Relaxed structures: amorphous SiO2/HfO2 with an oxide layer of 75% Sr and 25% Yb

Each slab has the added oxide between SiO2 below and HfO2 above. Learned potentials melted, quenched and relaxed it. DFT then relaxed only its middle, for up to 12 steps.

A slab (Hf24O105Si24Sr6Yb2), relaxed in r2SCAN:
161
Lattice="10.5 0 0 0 10.5 0 0 0 29" pbc="T T F"
O 2.996 5.014 5.033
O 5.366 3.873 5.434
O 5.246 6.572 5.373
Si 4.455 5.193 5.736
O 0.257 4.085 5.997
O 7.318 8.254 5.968
Si 1.819 4.564 6.1
O 7.016 1.911 6.172
O 10.146 8.079 6.322
Si 5.887 7.631 6.458
O 3.101 0.407 6.554
O 2.465 3.141 6.621
Si 5.922 2.995 6.694
O 4.772 8.794 6.711
O 1.563 6.036 6.764
Si 8.675 8.676 6.806
O 8.685 10.321 6.854
O 2.119 8.527 7.14
Si 8.118 1.306 7.206
Si 0.922 7.451 7.203
Si 3.167 1.871 7.302
O 9.255 2.443 7.317
Si 3.418 9.474 7.287
O 4.739 2.2 7.45
O 4.248 5.209 7.393
Si 10.026 3.853 7.45
O 6.521 4.073 7.785
O 6.17 6.789 7.831
O 9.201 5.213 7.851
O 8.483 7.932 8.231
Si 5.619 5.339 8.304
O 7.323 1.287 8.621
O 0.644 3.569 8.604
Si 9.276 6.598 8.75
O 0.328 7.123 8.696
O 2.486 1.594 8.757
O 3.622 9.763 8.889
Si 1.184 2.278 9.491
O 10.496 1.168 9.728
O 5.114 5.505 9.819
Si 6.978 1.429 10.162
O 8.786 6.111 10.168
Si 4.5 10.032 10.281
O 5.465 0.863 10.385
O 6.979 3.009 10.521
O 5.579 8.806 10.536
O 8.131 0.621 10.969
O 1.661 2.743 10.964
Si 9.764 0.565 11.092
Sr 1.771 8.388 11.059
Si 4.403 5.596 11.306
O 2.821 5.88 11.387
O 10.274 9.63 11.515
O 3.448 10.103 11.463
Si 8.534 6.245 11.762
O 7.602 7.616 11.884
Si 6.061 8.149 11.947
Si 6.597 3.653 11.964
O 5.063 4.265 11.993
O 7.581 4.971 12.188
O 5.128 6.823 12.164
O 10.119 1.674 12.272
Si 0.995 2.587 12.451
O 9.933 6.455 12.512
O 6.598 2.529 13.086
O 0.538 3.977 13.052
O 5.818 9.166 13.221
Sr 4.511 1.001 13.274
Hf 1.571 5.728 13.258
O 2.004 1.725 13.39
O 1.86 7.758 13.377
Sr 9.619 8.578 13.774
O 3.105 4.694 13.874
Sr 6.055 5.648 14.328
Sr 8.662 1.961 14.391
O 7.367 7.624 14.644
O 7.852 10.222 14.561
Si 6.735 9.083 14.714
O 8.236 4.27 14.941
O 2.737 10.404 15.048
Si 2.03 1.377 15.054
O 1.413 6.002 15.322
Yb 2.408 8.266 15.34
O 3.081 2.491 15.623
O 0.547 1.624 15.659
Hf 2.813 4.54 15.838
O 0.469 8.838 15.81
O 4.214 6.008 15.958
O 5.668 9.342 15.951
Si 7.626 4.192 16.388
O 6.559 2.939 16.536
O 6.807 5.57 16.689
O 1.42 4.16 17.398
Sr 10.405 6.139 17.383
O 8.837 3.983 17.529
Hf 10.407 9.559 17.528
O 9.198 0.766 17.633
O 3.704 7.903 17.621
O 8.926 8.14 17.605
O 3.945 4.187 17.686
Yb 0.242 2.357 17.777
Hf 5.133 6.016 17.778
O 4.428 0.835 17.935
Hf 5.155 9.374 17.885
O 1.389 0.426 18.104
Hf 5.328 2.695 18.109
O 6.135 7.595 18.522
O 1.047 8.279 18.481
O 6.141 4.562 18.892
O 6.804 9.886 18.946
Hf 8.187 0.783 19.333
Hf 2.861 0.917 19.323
O 6.855 2.258 19.274
Hf 2.545 4.288 19.259
Hf 7.963 7.98 19.254
Hf 7.979 4.143 19.404
O 1.474 5.929 19.413
Hf 2.622 7.61 19.365
O 1.593 2.547 19.459
O 8.777 6.049 19.638
O 4.012 6.026 19.684
O 3.772 9.51 19.738
O 4.068 2.6 19.814
O 9.333 2.557 19.79
O 9.282 9.555 19.823
O 2.812 0.801 21.444
O 8.063 0.801 21.433
O 2.813 4.28 21.442
O 8.064 4.279 21.434
O 2.825 7.79 21.439
O 8.076 7.79 21.429
O 0.093 0.792 21.64
O 5.341 0.792 21.639
O 0.093 4.285 21.64
O 5.342 4.285 21.639
O 0.104 7.788 21.63
O 5.352 7.789 21.627
Hf 4.225 2.539 21.93
Hf 9.476 2.538 21.923
Hf 4.237 6.038 21.921
Hf 9.489 6.036 21.916
Hf 4.236 9.539 21.923
Hf 9.489 9.539 21.915
Hf 1.567 0.789 23.03
Hf 6.82 0.79 23.022
Hf 1.568 4.285 23.029
Hf 6.82 4.285 23.023
Hf 1.574 7.787 23.023
Hf 6.826 7.788 23.015
O 2.863 2.541 23.411
O 8.113 2.54 23.402
O 0.43 6.041 23.447
O 2.871 6.037 23.393
O 5.681 6.043 23.443
O 8.121 6.037 23.385
O 0.429 9.535 23.446
O 2.87 9.541 23.395
O 5.682 9.536 23.445
O 8.121 9.541 23.384
O 0.419 2.538 23.453
O 5.671 2.54 23.451

A slab (Hf24O105Si24Sr6Yb2), relaxed in r2SCAN:
161
Lattice="10.5 0 0 0 10.5 0 0 0 29" pbc="T T F"
O 10.183 8.895 5.109
O 0.717 1.18 5.332
O 9.416 6.224 5.38
O 10.373 3.712 5.458
O 7.665 4.291 5.729
O 4.187 0.811 5.827
Si 0.645 10.102 5.804
O 5.076 3.48 5.872
Si 9.2 7.764 5.875
O 7.568 8.087 5.928
O 2.51 2.918 6.008
Si 9.216 4.729 6.033
O 2.205 9.547 5.96
Si 0.905 2.618 6.134
O 4.89 8.663 6.282
Si 3.995 2.358 6.401
O 5.842 6.102 6.439
Si 6.223 4.49 6.477
Si 3.746 9.859 6.5
Si 6.169 7.696 6.737
O 10.27 10.38 7.137
O 9.73 7.758 7.41
O 9.373 4.705 7.664
O 0.59 2.769 7.754
O 4.166 2.169 8.021
O 6.368 3.982 8.005
O 3.679 10.112 8.12
Si 9.988 9.17 8.151
O 6.127 0.39 8.302
O 6.428 7.874 8.361
Si 10.389 3.931 8.676
Si 4.596 0.791 8.783
O 0.977 9.071 8.771
O 8.571 9.499 8.828
Si 7.486 0.167 9.23
O 0.976 5.017 9.272
O 8.306 1.536 9.354
Si 6.415 4.386 9.529
O 7.349 5.693 9.589
Si 6.832 7.198 9.779
O 9.695 3.461 10.049
O 4.919 4.714 9.978
O 4.26 0.775 10.346
O 3.042 6.405 10.261
Si 0.914 8.838 10.408
Si 8.473 2.55 10.632
O 7.029 3.356 10.62
Si 1.553 5.822 10.566
O 5.477 7.239 10.657
O 8.037 7.771 10.675
O 0.767 7.272 10.801
O 7.26 10.22 10.801
Si 4.464 5.986 10.877
O 2.158 9.591 11.049
O 9.996 9.421 11.194
Si 8.346 9.157 11.408
Si 3.14 0.363 11.493
O 1.66 4.965 11.924
O 2.262 1.563 11.974
O 8.801 2.169 12.125
O 4.593 5.521 12.406
O 4.058 10.168 12.661
Sr 0.558 2.863 12.797
O 8.095 8.985 13.008
O 9.898 6.14 13.216
O 2.983 7.756 13.448
Sr 6.561 4.193 13.512
Sr 0.223 8.309 13.479
Yb 2.889 5.577 13.621
Si 3.947 9.018 13.785
O 5.546 8.68 14.141
Si 7.139 9.03 14.378
Si 9.953 5.481 14.653
O 4.332 4.348 14.783
O 0.795 4.516 14.846
O 7.421 0.007 15.005
O 8.561 4.745 15.073
O 3.366 9.678 15.17
O 10.467 10.053 15.257
O 2.02 1.695 15.449
O 7.692 7.895 15.387
O 6.531 3.037 15.627
O 10.225 6.821 15.709
O 3.038 6.205 15.795
Sr 4.915 1.28 15.948
O 9.392 2.413 16.119
Hf 9.016 0.453 16.203
Si 4.127 4.968 16.255
Hf 1.771 10.431 16.296
Yb 1.027 2.992 16.729
Hf 7.917 3.635 16.738
Sr 4.4 8.019 16.938
Hf 1.407 6.64 16.98
O 5.341 5.678 17.085
Hf 8.669 7.488 17.09
O 3.273 3.981 17.242
O 1.784 8.576 17.22
O 5.694 9.863 17.259
O 0.243 0.856 17.611
O 0.616 4.888 17.562
O 8.252 5.582 17.568
O 8.627 9.501 17.558
O 3.148 0.528 17.697
O 7.171 1.365 17.954
O 2.832 6.458 18.431
O 10.274 7.134 18.416
O 6.966 7.745 18.465
O 6.805 3.831 18.577
Hf 6.909 9.847 18.658
O 9.546 3.195 18.934
Hf 6.578 5.794 18.99
O 1.822 2.767 19.098
Hf 3.1 4.604 19.231
Hf 10.026 5.17 19.218
Hf 3.154 1.317 19.457
Hf 10.231 1.442 19.487
O 4.481 2.866 19.475
Hf 6.383 2.21 19.604
Sr 1.536 8.143 19.838
O 5.218 0.396 19.898
O 8.458 0.508 20.007
O 4.855 5.458 19.988
O 1.416 0.268 20.071
O 1.342 5.323 20.108
O 8.268 5.572 20.103
O 3.161 1.674 21.664
O 6.66 1.671 21.665
O 10.167 1.676 21.666
O 3.159 6.923 21.663
O 6.664 6.92 21.661
O 10.171 6.925 21.664
O 3.157 4.396 21.861
O 6.66 4.393 21.858
O 10.161 4.396 21.858
O 3.162 9.646 21.864
O 6.661 9.643 21.858
O 10.163 9.646 21.863
Hf 4.91 0.26 22.149
Hf 8.41 0.258 22.15
Hf 1.41 5.513 22.147
Hf 4.908 5.508 22.143
Hf 8.409 5.508 22.145
Hf 1.412 0.261 22.151
Hf 3.157 2.923 23.25
Hf 6.657 2.922 23.249
Hf 10.16 2.925 23.25
Hf 3.161 8.172 23.25
Hf 6.661 8.17 23.247
Hf 10.164 8.174 23.252
O 1.411 1.631 23.623
O 4.909 1.626 23.623
O 8.406 1.627 23.621
O 1.411 6.879 23.623
O 4.912 6.875 23.616
O 8.412 6.877 23.616
O 1.407 4.074 23.676
O 4.909 4.068 23.671
O 8.409 4.069 23.672
O 1.413 9.322 23.68
O 4.913 9.316 23.675
O 8.409 9.318 23.675

A slab (Hf24O105Si24Sr6Yb2), relaxed in r2SCAN:
161
Lattice="10.5 0 0 0 10.5 0 0 0 29" pbc="T T F"
O 1.71 0.561 5.203
O 2.025 3.406 5.33
O 8.828 3.955 5.641
O 2.77 6.049 5.593
O 9.518 6.581 5.582
O 4.935 7.755 5.706
O 2.35 8.626 5.71
O 10.242 9.147 5.676
Si 1.447 2 5.924
O 10.325 1.927 6.046
Si 1.227 9.735 6.046
O 7.623 1.511 6.151
Si 3.375 7.465 6.161
Si 2.111 4.739 6.306
O 7.717 8.217 6.257
Si 8.882 2.516 6.418
Si 9.522 5.212 6.425
Si 9.323 7.994 6.365
Si 6.15 8.318 6.677
O 0.576 4.932 6.805
O 5.924 9.937 6.769
Si 6.875 0.625 7.317
O 2.175 1.933 7.381
O 3.033 4.495 7.602
O 1.116 10.161 7.636
O 8.635 5.38 7.793
O 3.365 7.484 7.786
O 9.944 7.774 7.871
O 8.842 2.826 8.016
O 5.944 7.46 8.057
O 8.086 10.448 8.162
O 5.98 1.523 8.31
Si 1.67 0.915 8.533
Si 8.258 4.146 8.768
Si 4.543 7.228 8.876
O 6.67 3.954 8.991
Si 3.596 4.432 9.095
O 4.264 3.008 9.229
O 4.56 5.672 9.306
Si 5.802 2.658 9.377
O 2.857 0.299 9.511
Si 9.736 7.973 9.456
O 0.889 1.554 9.831
O 8.26 7.384 9.842
Si 8.29 10.46 9.795
O 9.666 9.581 9.93
O 8.878 4.413 10.21
O 4.233 8.069 10.203
O 2.678 4.312 10.473
O 0.327 7.493 10.524
O 8.559 1.342 10.588
O 7.139 9.598 10.587
Si 2.065 0.849 10.839
O 5.976 1.986 10.808
Sr 0.432 5.164 10.901
Si 7.438 8.052 11.084
O 6.173 7.145 11.525
O 2.962 1.928 11.655
Si 4.534 7.626 11.793
Si 3.169 3.513 11.863
O 1.547 10.35 11.949
Si 8.831 1.853 12.123
O 10.158 2.813 12.213
Yb 10.353 9.098 12.189
O 3.694 6.368 12.305
Si 5.906 2.307 12.383
O 4.75 3.61 12.398
O 8.4 8.044 12.396
O 7.522 2.796 12.638
O 4.555 8.905 12.742
O 1.949 3.992 12.862
O 9.159 0.524 13.022
Sr 7.708 5.473 12.981
O 5.596 1.114 13.328
Si 0.402 3.619 13.451
O 10.216 5.077 13.475
Sr 3.407 0.206 13.903
O 0.211 8.918 14.2
Sr 6.549 9.413 14.167
Sr 3.818 5.329 14.454
O 0.392 2.61 14.72
O 5.961 6.94 14.685
O 3.366 2.665 14.77
Yb 10.109 0.176 15.084
O 8.084 5.709 15.438
Sr 10.232 6.815 15.398
O 4.893 10.172 15.796
Si 6.628 6.149 15.917
O 1.553 0.556 16.008
Hf 2.046 2.618 16.029
O 8.297 10.08 15.982
O 1.897 4.73 16.052
O 5.493 4.96 16.282
O 0.21 8.894 17.264
Hf 4.902 0.276 17.546
O 3.319 1.715 17.519
O 6.561 6.825 17.475
O 6.678 1.475 17.661
O 10.443 6.272 17.721
O 3.162 6.704 17.71
O 10.021 0.969 17.787
Hf 8.119 0.002 17.867
Hf 1.612 5.271 17.941
Hf 1.353 10.302 17.937
Hf 4.893 5.505 18.101
O 1.102 3.325 18.285
O 3.344 9.595 18.259
O 6.279 9.499 18.415
O 3.338 4.365 18.765
O 8.595 3.558 18.904
O 8.621 8.933 19.025
Hf 10.218 7.67 19.115
Hf 10.061 2.385 19.247
O 5.861 4.273 19.201
Hf 3.131 2.492 19.321
Hf 6.866 2.648 19.297
Hf 6.943 7.769 19.259
Hf 3.024 7.919 19.325
O 1.285 8.95 19.534
O 1.508 1.237 19.717
O 4.887 1.499 19.71
O 4.972 6.941 19.672
O 8.388 1.154 19.788
O 1.53 6.442 19.764
O 8.481 6.583 19.793
O 3.211 2.475 21.4
O 6.711 2.483 21.406
O 10.205 2.479 21.394
O 3.22 7.724 21.396
O 6.726 7.731 21.399
O 10.21 7.725 21.391
O 3.216 5.197 21.596
O 6.715 5.203 21.602
O 10.215 5.197 21.592
O 3.218 10.448 21.588
O 6.716 10.452 21.595
O 10.213 10.452 21.584
Hf 1.464 1.064 21.873
Hf 4.966 1.067 21.886
Hf 8.464 1.071 21.88
Hf 1.465 6.31 21.878
Hf 4.966 6.315 21.885
Hf 8.468 6.318 21.881
Hf 3.212 3.726 22.988
Hf 6.713 3.732 22.992
Hf 10.212 3.727 22.984
Hf 3.218 8.978 22.978
Hf 6.721 8.98 22.984
Hf 10.216 8.979 22.974
O 1.457 2.43 23.349
O 1.466 7.682 23.344
O 4.959 2.433 23.362
O 8.464 2.437 23.358
O 1.463 4.873 23.412
O 4.96 4.876 23.416
O 8.465 4.881 23.413
O 4.971 7.683 23.355
O 8.476 7.687 23.357
O 1.467 10.124 23.399
O 4.966 10.124 23.408
O 8.469 10.13 23.406

A slab (Hf24O105Si24Sr6Yb2), relaxed in r2SCAN:
161
Lattice="10.5 0 0 0 10.5 0 0 0 29" pbc="T T F"
O 8.546 9.016 5.115
O 9.991 1.163 5.312
O 8.214 6.169 5.344
O 1.482 3.083 5.74
O 9.409 3.753 5.757
O 6.736 4.058 5.941
Si 7.879 7.685 5.878
Si 9.007 10.452 5.866
O 2.165 5.665 6.024
O 6.249 7.796 6.033
O 7.59 0.715 6.083
Si 10.462 2.546 6.101
Si 8.198 4.75 6.187
O 3.49 7.952 6.327
O 4.088 3.887 6.361
Si 2.477 4.132 6.508
O 5.176 10.099 6.55
Si 4.969 8.501 6.771
Si 2.273 7.023 6.922
Si 5.566 3.624 6.989
O 0.841 7.789 6.971
Si 6.334 0.602 7.101
O 9.816 9.944 7.191
O 5.664 2.043 7.302
O 8.616 7.689 7.316
O 10.492 2.224 7.684
Si 10.016 8.405 7.692
O 8.33 4.993 7.804
O 2.137 4.033 8.093
O 5.89 4.426 8.388
O 2.608 6.528 8.447
O 4.992 8.235 8.36
O 6.987 0.029 8.466
Si 7.31 4.896 9.068
Si 0.245 1.846 9.278
Si 2.528 5.111 9.256
O 10.143 8.206 9.257
O 0.844 0.32 9.409
Si 4.424 8.56 9.849
O 7.227 6.263 9.934
O 1.462 2.649 10.03
O 2.957 9.292 10.037
O 7.841 3.786 10.059
O 3.831 4.567 10.095
Si 6.915 10.373 10.057
O 9.511 2.14 10.283
O 1.383 5.171 10.436
O 5.585 9.52 10.517
O 6.628 1.328 10.63
O 8.315 9.73 10.572
Si 9.559 8.695 10.666
Si 1.643 10.135 10.669
O 4.428 7.24 10.769
Si 1.313 3.704 11.228
Si 8.871 3.44 11.311
O 0.426 9.204 11.39
Si 7.797 6.379 11.466
O 9.049 7.415 11.483
Si 4.077 4.131 11.65
O 2.084 0.505 11.912
O 5.212 3.021 11.918
O 10.425 3.656 12.033
Si 6.496 2.003 12.087
O 8.492 5.057 12.052
O 2.616 3.624 12.213
Si 4.942 6.933 12.297
O 7.93 2.675 12.425
O 6.581 6.955 12.366
O 4.481 5.392 12.574
Sr 4.123 10.277 12.869
O 6.183 0.911 13.199
O 4.288 7.929 13.334
Sr 0.142 6.498 13.471
Sr 0.028 0.082 13.788
O 9.459 8.498 14.108
O 8.887 1.323 14.854
O 3.845 0.498 15.085
Yb 7.057 0.578 15.169
Sr 8.405 3.642 15.246
O 1.663 5.899 15.282
O 9.431 5.868 15.504
Sr 3.649 7.328 15.607
O 1.475 9.675 15.593
Sr 3.935 3.451 15.7
Yb 8.483 7.794 15.724
Si 2.517 0.382 15.949
O 6.28 2.395 15.899
O 6.708 9.147 16.007
O 1.848 1.879 16.067
O 5.304 5.464 16.099
Hf 0.525 5.788 16.866
O 10.074 3.833 17.189
O 10.062 7.789 17.204
O 2.733 10.418 17.516
O 7.712 0.575 17.629
O 2.065 4.237 17.595
O 2.113 7.441 17.641
O 7.424 4.14 17.675
O 7.472 7.369 17.735
O 4.93 7.673 17.654
O 0.081 0.559 17.782
Hf 0.886 2.466 17.814
Hf 6.085 5.816 17.833
Hf 0.948 9.173 17.831
Hf 6.394 2.278 17.877
Hf 6.221 9.269 18.014
O 5.211 0.632 18.129
O 4.735 3.341 18.127
O 9.986 5.788 18.909
Hf 8.837 4.125 19.139
Hf 9.009 0.539 19.165
Hf 3.271 4.193 19.203
O 4.649 5.728 19.209
Hf 3.486 7.464 19.172
Hf 8.882 7.456 19.187
Hf 3.606 0.282 19.267
O 10.004 9.183 19.331
O 9.995 2.412 19.361
O 2.375 2.218 19.453
O 4.711 9.161 19.547
O 2.164 9.26 19.621
O 7.5 9.27 19.606
O 7.463 2.297 19.65
O 7.517 5.761 19.703
O 2.228 5.842 19.756
O 3.393 0.516 21.29
O 8.645 0.518 21.299
O 3.391 4.02 21.292
O 8.642 4.021 21.299
O 3.393 7.518 21.29
O 8.644 7.517 21.298
O 0.865 0.523 21.49
O 6.117 0.525 21.49
O 0.863 4.023 21.487
O 6.116 4.024 21.49
O 0.866 7.522 21.489
O 6.118 7.524 21.492
Hf 1.979 2.274 21.775
Hf 7.231 2.274 21.782
Hf 1.98 5.773 21.775
Hf 7.232 5.774 21.784
Hf 1.981 9.273 21.775
Hf 7.233 9.274 21.783
Hf 4.644 0.522 22.875
Hf 9.897 0.522 22.882
Hf 4.644 4.022 22.876
Hf 9.897 4.022 22.881
Hf 4.644 7.523 22.877
Hf 9.896 7.522 22.881
O 3.349 2.271 23.245
O 3.351 5.774 23.247
O 3.351 9.271 23.248
O 0.542 2.274 23.303
O 5.79 2.273 23.303
O 8.601 2.274 23.255
O 0.544 5.772 23.302
O 5.791 5.772 23.304
O 8.602 5.774 23.257
O 0.543 9.274 23.302
O 5.791 9.275 23.303
O 8.603 9.27 23.256

A slab (Hf24O105Si24Sr6Yb2), relaxed in r2SCAN:
161
Lattice="10.5 0 0 0 10.5 0 0 0 29" pbc="T T F"
O 1.194 2.421 5.151
O 9.444 0.815 5.511
O 1.853 4.984 5.534
O 3.773 2.955 5.576
O 1.628 7.661 5.629
O 5.391 8.342 5.785
O 7.312 9.922 5.81
O 5.031 0.62 5.925
Si 2.246 3.444 5.869
O 3.962 6.274 5.855
O 1.341 10.381 5.93
Si 0.433 1.247 5.973
O 9.752 8.802 6.099
Si 2.404 6.354 6.224
O 6.418 5.698 6.356
Si 0.856 8.887 6.367
Si 5.823 9.786 6.399
Si 8.786 10.09 6.362
Si 4.861 2.137 6.483
O 6.269 3.005 6.495
Si 5.295 6.881 6.499
Si 6.443 4.4 7.348
O 0.125 1.775 7.476
O 2.088 3.343 7.468
O 2.34 6.485 7.853
O 4.353 1.982 8.034
O 1.108 8.76 7.965
O 5.719 9.681 8.027
O 8.699 10.322 7.978
O 5.27 7.155 8.1
O 5.158 4.375 8.344
O 7.704 4.504 8.379
Si 0.986 2.712 8.456
Si 1.553 7.498 8.866
Si 5.941 8.342 8.956
Si 4.386 3.205 9.066
O 0.121 3.906 9.103
O 7.508 8.383 9.289
O 1.693 1.763 9.549
Si 8.246 9.841 9.466
O 0.427 6.591 9.585
O 2.588 8.172 9.86
O 7.28 0.488 10.126
Si 7.667 4.632 10.059
Si 0.152 5.099 10.198
O 5.073 8.554 10.324
O 3.932 3.387 10.492
O 7.382 3.098 10.587
O 6.589 5.648 10.562
O 9.403 9.58 10.557
O 9.133 5.041 10.745
O 3.415 0.129 10.845
Si 3.572 8.977 10.853
Si 2.087 1.109 10.972
O 1.386 4.756 11.189
Si 7.606 1.637 11.263
O 0.996 0.083 11.539
O 9.238 1.498 11.566
Sr 4.633 6.045 11.73
Si 9.906 0.003 11.83
O 2.262 2.274 12.072
O 3.313 8.29 12.254
Si 2.019 3.877 12.433
O 6.852 1.49 12.668
O 3.345 4.475 13.055
O 9.598 9.985 13.299
Sr 4.38 1.271 13.432
O 0.794 3.915 13.474
Sr 8.407 3.599 13.822
O 5.439 6.534 13.925
O 5.154 9.251 14.161
Yb 2.829 8.803 14.256
O 2.427 0.246 14.5
Sr 7.508 9.841 14.525
Si 5.348 7.798 14.92
O 5.152 2.69 15.136
Si 0.511 3.971 15.099
O 9.994 5.305 15.086
O 10.112 2.659 15.285
Sr 4.173 4.963 15.329
Sr 0.28 0.284 15.466
O 1.244 8.01 15.492
O 3.927 7.638 15.752
O 6.646 7.882 15.866
O 7.297 1.25 16.038
O 7.258 4.001 16
O 1.819 4.27 16
Si 6.393 2.622 16.105
Hf 10.218 6.969 16.154
O 9.032 8.556 16.415
Yb 2.617 7.904 17.532
O 8.802 6.103 17.58
O 3.514 5.832 17.697
O 0.88 6.372 17.703
O 3.732 9.879 17.724
O 3.478 2.621 17.85
O 6.096 2.63 17.751
Hf 7.455 7.791 17.756
O 1.11 9.829 17.75
O 0.991 2.477 17.921
O 6.265 6.076 17.863
O 6.614 9.675 17.944
O 8.631 2.693 18.026
Hf 2.282 4.274 18.097
Hf 7.618 4.478 18.107
Hf 7.512 0.98 18.16
Hf 2.462 0.88 18.302
O 9.096 8.051 19.142
O 9.173 0.594 19.154
Hf 10.156 2.639 19.337
Hf 4.867 6.111 19.32
Hf 10.178 6.261 19.35
O 3.89 7.879 19.305
Hf 5.011 9.576 19.301
Hf 4.853 2.685 19.424
Hf 10.467 9.535 19.373
O 9.085 4.528 19.548
O 3.856 0.88 19.733
O 1.048 4.433 19.713
O 3.749 4.358 19.669
O 6.36 7.854 19.738
O 6.37 1.021 19.793
O 6.338 4.306 19.759
O 1.074 7.859 19.846
O 1.127 0.851 19.875
O 10.44 2.639 21.45
O 10.439 6.141 21.449
O 5.189 9.638 21.449
O 10.439 9.641 21.448
O 5.19 2.638 21.451
O 5.189 6.141 21.45
O 2.468 2.632 21.646
O 7.718 2.633 21.647
O 2.468 6.13 21.645
O 7.718 6.131 21.648
O 2.468 9.632 21.645
O 7.718 9.632 21.645
Hf 1.354 0.882 21.934
Hf 6.604 0.881 21.933
Hf 1.355 4.382 21.934
Hf 6.605 4.383 21.935
Hf 1.355 7.882 21.932
Hf 6.605 7.882 21.934
Hf 3.941 2.631 23.036
Hf 9.191 2.632 23.035
Hf 3.94 6.131 23.035
Hf 9.191 6.132 23.034
Hf 3.941 9.63 23.034
Hf 9.191 9.632 23.034
O 5.236 0.883 23.406
O 10.486 0.887 23.407
O 5.235 4.386 23.407
O 10.486 4.387 23.404
O 5.236 7.886 23.407
O 10.486 7.887 23.405
O 2.796 0.881 23.46
O 8.046 0.882 23.458
O 2.795 4.381 23.46
O 8.046 4.382 23.462
O 2.795 7.88 23.458
O 8.046 7.882 23.459

A slab (Hf24O105Si24Sr6Yb2), relaxed in r2SCAN:
161
Lattice="10.5 0 0 0 10.5 0 0 0 29" pbc="T T F"
O 4.05 3.231 5.177
O 6.595 4.036 5.25
O 1.349 4.02 5.43
O 7.47 6.649 5.441
O 6.12 1.372 5.587
O 5.039 7.69 5.596
O 3.249 5.728 5.66
Si 5.555 2.891 5.762
O 9.084 4.483 5.849
O 6.96 9.418 5.797
Si 2.902 4.169 5.91
Si 7.578 5.099 6.014
Si 6.583 7.89 6.077
O 8.576 0.774 6.269
Si 0.034 3.964 6.414
Si 3.808 7.034 6.424
Si 7.029 0.372 6.523
O 2.605 8.134 6.534
O 0.008 2.388 6.802
O 0.534 10.145 6.766
Si 9.966 0.881 7.079
O 5.448 2.96 7.368
Si 1.488 8.949 7.42
O 2.979 3.756 7.501
O 6.995 5.216 7.55
O 0.316 5.029 7.606
O 6.71 7.757 7.701
O 4.504 6.445 7.798
O 0.514 7.755 7.976
O 6.599 0.377 8.148
Si 4.164 3.02 8.325
Si 6.077 6.374 8.268
O 2.411 9.719 8.505
O 9.461 0.794 8.608
Si 0.559 6.25 8.617
O 3.743 1.508 8.734
Si 2.6 0.558 9.389
O 1.992 6.184 9.362
O 9.989 3.293 9.64
O 9.721 5.912 9.573
O 4.97 9.699 9.607
Si 6.374 0.046 9.677
O 1.276 1.438 9.69
O 4.837 3.596 9.712
Si 10.133 1.677 9.846
O 6.127 6.292 9.837
O 7.563 3.919 10.199
Si 9.114 4.534 10.273
O 6.345 1.511 10.424
Si 6.181 3.127 10.53
O 7.277 9.583 10.635
Si 2.487 6.495 10.889
Si 4.168 9.328 10.941
O 2.94 10.44 10.906
O 3.531 7.841 11.027
O 9.668 1.33 11.324
O 3.179 5.245 11.556
O 1.17 7.02 11.647
O 9.425 4.777 11.84
Sr 5.477 5.983 11.989
O 5.854 3.455 12.128
Si 6.764 9.177 12.149
O 5.162 9.672 12.185
Sr 1.965 3.179 12.331
O 9.51 8.158 12.628
Sr 1.419 9.252 12.667
O 6.787 7.756 12.826
Hf 10.3 6.248 12.951
O 7.699 10.152 13.134
O 3.887 1.903 13.2
Yb 8.904 1.756 13.293
Si 5.082 2.909 13.51
O 1.014 4.834 13.729
Si 8.972 9.216 13.7
O 10.125 10.359 13.907
O 0.275 2.293 14.024
O 4.42 4.219 14.273
O 0.976 7.492 14.307
O 3.256 8.955 14.445
O 6.183 2.301 14.524
O 8.611 3.564 14.516
O 9.379 5.953 14.788
Sr 4.632 0.261 14.998
Hf 0.003 3.975 15.196
O 8.716 8.612 15.161
O 8.428 1.225 15.467
Hf 2.54 7.587 15.543
O 4.137 6.331 15.669
Si 4.458 4.749 15.845
Yb 0.062 0.701 15.917
Hf 10.095 7.352 15.965
Hf 7.452 3.21 16.081
Sr 6.688 7.379 16.238
O 1.008 2.574 16.34
O 6.026 4.617 16.301
O 6.477 9.85 16.325
O 1.126 5.932 16.402
O 1.045 9.012 16.424
Si 7.597 0.422 16.663
O 3.418 4.052 16.942
O 3.277 0.485 17.248
O 9.03 3.894 17.204
O 6.832 1.708 17.368
O 8.956 0.018 17.482
O 8.862 7.267 17.47
O 2.853 7.599 17.726
Hf 2.396 2.27 17.903
Hf 1.986 5.471 18.201
Hf 2.033 9.526 18.187
O 0.908 0.8 18.262
O 5.869 7.654 18.413
O 1.127 3.709 18.711
Sr 5.206 0.649 19.135
O 0.379 6.067 19.084
Hf 9.664 4.068 19.177
O 0.413 8.979 19.223
Hf 9.728 0.268 19.34
Hf 9.402 7.447 19.345
Hf 4.29 7.468 19.336
O 3.269 2.095 19.625
O 8.966 2.187 19.666
O 3.309 5.749 19.67
O 3.413 9.266 19.692
O 8.5 5.63 19.787
O 8.445 9.246 19.815
O 4.557 0.445 21.422
O 9.806 0.446 21.416
O 4.555 3.941 21.423
O 9.804 3.942 21.418
O 4.552 7.439 21.416
O 9.802 7.441 21.411
O 2.027 0.444 21.616
O 7.274 0.44 21.613
O 2.025 3.942 21.617
O 7.274 3.939 21.615
O 2.021 7.442 21.606
O 7.272 7.441 21.605
Hf 3.141 2.194 21.907
Hf 8.39 2.191 21.9
Hf 3.138 5.694 21.901
Hf 8.388 5.691 21.894
Hf 3.138 9.191 21.898
Hf 8.388 9.191 21.892
Hf 0.552 0.441 23.003
Hf 5.803 0.438 23.007
Hf 0.549 3.942 23.006
Hf 5.802 3.94 23.008
Hf 0.549 7.441 22.998
Hf 5.801 7.439 23.001
O 1.695 2.192 23.43
O 4.504 2.194 23.387
O 6.947 2.188 23.427
O 9.753 2.194 23.378
O 1.694 5.694 23.424
O 4.503 5.694 23.378
O 6.946 5.692 23.422
O 9.751 5.697 23.374
O 1.696 9.189 23.423
O 4.505 9.19 23.373
O 6.948 9.187 23.423
O 9.754 9.192 23.368
